Relaxed structures: GaAs/In0.3125Al0.25Ga0.4375As0.0625P0.9375 on In0.3125Al0.25Ga0.4375As0.0625P0.9375(001)

Each layer is strained to the substrate's lattice, and an alloy is one quasirandom cell.

Bulk GaAs, strained in its (001) plane (GaAs), relaxed in r2SCAN+rVV10:
{"group": "I-4m2", "cell": {"a": 3.957, "c": 5.697}, "sites": [["As", "2b", 0, 0, 0.5], ["Ga", "2d", 0, 0.5, 0.75]]}

Bulk In0.3125Al0.25Ga0.4375As0.0625P0.9375, strained in its (001) plane (4 Al, 1 As, 7 Ga, 5 In and 15 P atoms), relaxed in r2SCAN+rVV10:
32
Lattice="7.9139 0 0 0 7.9139 0 0 0 11.1857" pbc="T T T"
Al 7.893 3.974 0.631
Ga 3.979 7.852 0.644
Ga 7.899 7.891 0.623
In 3.982 4.007 0.658
P 1.978 7.901 1.927
P 1.864 3.956 1.995
P 5.944 7.813 2.018
P 6.055 4.058 2.09
In 1.941 1.963 3.498
In 5.968 1.969 3.497
In 1.943 5.941 3.509
Ga 5.979 5.942 3.503
P 4.058 5.843 4.892
P 3.954 2.08 4.988
P 7.819 5.947 5.003
P 7.911 1.965 5.099
Al 3.975 3.982 6.362
Al 7.897 3.982 6.364
In 3.969 7.895 6.366
Ga 7.894 7.886 6.362
P 1.972 3.985 7.704
P 5.943 3.969 7.728
P 1.863 7.899 7.765
P 6.044 7.909 7.786
Al 1.898 1.985 9.052
Ga 6.01 1.982 9.06
Ga 1.942 5.942 9.087
Ga 5.971 5.94 9.088
As 3.964 1.884 10.372
P 3.959 6.023 10.35
P 7.899 1.99 10.487
P 7.911 5.922 10.462

A superlattice of the two layers (5 Al, 25 As, 34 Ga, 9 In and 23 P atoms), relaxed in r2SCAN:
96
Lattice="7.9139 0 0 0 7.9139 0 0 0 33.8712" pbc="T T T"
Ga 3.981 3.981 0.726
Ga 7.891 3.975 0.748
Ga 3.981 7.898 0.748
Ga 7.891 7.9 0.788
As 1.984 3.983 2.138
As 5.93 3.961 2.185
As 1.989 7.893 2.159
As 5.926 7.913 2.207
Ga 1.984 1.985 3.551
Ga 5.931 1.985 3.601
Ga 1.982 5.933 3.592
Ga 5.931 5.932 3.608
As 0.012 1.981 4.995
As 3.945 1.982 5.004
As 0.004 5.935 5.012
As 3.952 5.934 5.019
Ga 0.004 0.005 6.425
Ga 3.952 0.004 6.428
Ga 0.004 3.955 6.425
Ga 3.952 3.955 6.428
As 5.935 0.002 7.846
As 1.979 3.957 7.847
As 5.933 3.956 7.84
As 1.978 0.001 7.853
Ga 1.981 1.983 9.266
Ga 5.932 1.983 9.265
Ga 1.98 5.931 9.268
Ga 5.932 5.931 9.267
As 0 1.991 10.674
As 3.956 1.981 10.689
As 0.001 5.923 10.682
As 3.954 5.93 10.695
Ga 0.004 0.004 12.068
Ga 3.952 0.003 12.107
Ga 0.003 3.952 12.119
Ga 3.953 3.952 12.123
As 1.958 0.011 13.508
As 5.955 0.001 13.488
As 5.937 3.951 13.54
As 1.976 3.943 13.558
Ga 5.953 1.95 14.937
Ga 1.958 5.957 14.933
Ga 5.954 5.958 14.923
Ga 1.957 1.952 14.984
As 3.98 1.879 16.342
As 3.961 6.024 16.297
As 7.885 1.969 16.422
As 7.908 5.937 16.375
In 3.987 3.972 17.842
Al 7.891 3.976 17.818
Ga 3.982 7.885 17.842
Ga 7.896 7.887 17.839
P 1.982 7.908 19.121
P 1.865 3.953 19.171
P 5.94 7.816 19.22
P 6.056 4.058 19.276
In 1.936 1.968 20.687
In 5.972 1.972 20.688
In 1.952 5.937 20.687
Ga 5.973 5.94 20.691
P 4.057 5.84 22.078
P 3.953 2.083 22.168
P 7.823 5.946 22.174
P 7.912 1.966 22.285
Al 3.975 3.981 23.539
Al 7.898 3.984 23.536
In 3.967 7.897 23.543
Ga 7.895 7.882 23.537
P 1.97 3.985 24.869
P 5.946 3.97 24.892
P 1.86 7.899 24.938
P 6.046 7.907 24.957
Al 1.895 1.989 26.214
Ga 6.014 1.986 26.22
Ga 1.941 5.937 26.25
Ga 5.973 5.935 26.251
As 3.964 1.887 27.52
P 3.959 6.017 27.5
P 7.9 2.001 27.649
P 7.912 5.911 27.623
Ga 7.902 7.891 28.942
In 3.98 4.005 28.993
Al 7.893 3.975 28.996
Ga 3.979 7.849 28.962
P 1.979 7.899 30.233
P 5.945 7.811 30.323
P 1.877 3.959 30.35
P 6.037 4.062 30.441
In 1.964 1.94 31.819
In 5.951 1.949 31.809
In 1.956 5.963 31.837
Ga 5.964 5.966 31.829
P 4.058 5.949 33.247
P 3.962 1.972 33.34
P 7.817 5.962 33.3
P 7.91 1.958 33.375
